Relaxed surfaces of Cu2InAlSeS3 (P1)

Miller indices refer to the conventional cell with roughly a = 5.5 Å, b = 5.5 Å, c = 6.7 Å, alpha = 113.9°, beta = 114.2°, gamma = 90.3°. A slab's termination, or an adsorbate's site, needn't be the most stable one. Unless it was free, the lattice is the bulk crystal's, which may come from another functional.

A (010) slab (3 Al, 6 Cu, 3 In, 9 S and 3 Se atoms), relaxed in r2SCAN with the first 10 atoms held:
24
Lattice="5.4749 0 0 2.7395 6.1082 0 0 0 28.4747" pbc="T T F"
Cu 5.468 2.432 11.487
Se 3.91 4.243 12.079
In 2.668 0.109 12.764
S 1.22 2.028 13.412
Al 2.602 3.739 14.02
S 6.834 5.525 14.676
Cu 5.286 1.341 15.087
S 4.036 3.163 15.694
Cu 5.449 4.87 16.396
Se 1.151 0.573 16.987
Se 3.814 1.798 7.082
In 5.028 3.561 8.34
S 3.948 5.72 8.426
Al 2.637 1.235 9.041
S 1.436 3.065 9.812
Cu 2.611 5.032 10.133
S 4.052 0.715 10.78
In 2.665 2.528 17.679
S 6.713 4.481 18.29
Al 5.391 0.051 19.004
S 4.197 1.937 19.588
Cu 5.033 4.145 19.689
Cu 2.586 0.729 20.359
S 3.721 5.511 20.841

A (100) slab (3 Al, 6 Cu, 3 In, 9 S and 3 Se atoms), relaxed in r2SCAN with the first 8 atoms held:
24
Lattice="5.4807 0 0 -2.7074 6.1225 0 0 0 28.2952" pbc="T T F"
Cu 2.757 3.666 12.062
S 1.503 1.838 12.689
Cu 0.016 6.047 13.065
S -1.184 4.201 13.71
Al 0.117 2.451 14.382
Se 4.078 0.691 14.955
In 2.858 4.831 15.641
S 1.355 2.931 16.233
S 1.195 4.317 7.497
Cu 2.831 5.571 8.027
Cu 2.365 2.784 8.564
S 1.648 0.633 8.857
Al 0.229 4.922 9.405
Se -1.352 3.197 10.071
In 0.08 1.168 10.762
S 1.371 5.383 11.344
Cu 2.722 1.189 16.975
S -1.237 5.461 17.589
Cu 0.123 3.64 18.076
S 4.353 1.734 18.511
Al -2.625 6.047 19.324
In 2.46 2.205 19.969
Se 1.284 4.418 20.064
S 1.272 0.479 21.098

A (10-1) slab (3 Al, 6 Cu, 3 In, 9 S and 3 Se atoms), relaxed in r2SCAN with the first 10 atoms held:
24
Lattice="5.4807 0 0 -2.7264 6.1122 0 0 0 28.4809" pbc="T T F"
Cu -0.016 2.454 11.51
S 1.523 4.094 12.07
In 0.085 6.018 12.723
S 4.21 1.86 13.349
Al 2.825 3.583 13.873
S -1.419 5.352 14.599
Cu -0.05 1.014 15.106
Se 1.305 2.987 15.626
Cu -0.035 4.896 16.411
S 4.231 0.424 16.97
S 1.646 1.712 7.162
S 1.529 5.568 8.308
In 0.474 3.399 8.36
Al 2.84 1.095 8.916
S 4.015 2.913 9.762
Cu 2.63 4.732 10.125
Se 1.329 0.527 10.722
In 2.805 2.348 17.618
S -1.329 4.356 18.221
Al 2.707 6.031 18.871
S 1.161 1.8 19.446
Cu 0.332 3.994 19.626
Cu 2.732 0.601 20.295
Se 1.705 5.377 20.91

A (01-1) slab (3 Al, 6 Cu, 3 In, 9 S and 3 Se atoms), relaxed in r2SCAN with the first 10 atoms held:
24
Lattice="5.4749 0 0 -2.7164 6.1292 0 0 0 28.5095" pbc="T T F"
S -1.338 5.42 11.556
Cu 2.752 3.65 12.062
S 3.979 1.866 12.891
Cu 2.57 0.114 13.344
Se 1.193 4.26 13.866
Al -0.115 2.403 14.625
S 1.32 0.718 15.166
In 2.691 4.894 15.858
S 4.118 2.948 16.448
Cu 2.733 1.178 16.954
S -1.12 4.208 7.748
Cu 2.755 5.545 8.159
Cu 2.909 3.038 8.919
Se 3.78 0.693 8.958
Al -0.172 4.852 9.658
S 1.274 3.205 10.355
In -0.087 1.193 10.949
S 1.248 5.514 17.779
Cu -0.208 3.796 18.286
Se 1.12 1.77 18.715
Al 2.617 5.984 19.572
S -1.368 4.41 20.148
In 3.074 2.231 20.256
S 4.212 0.472 21.373
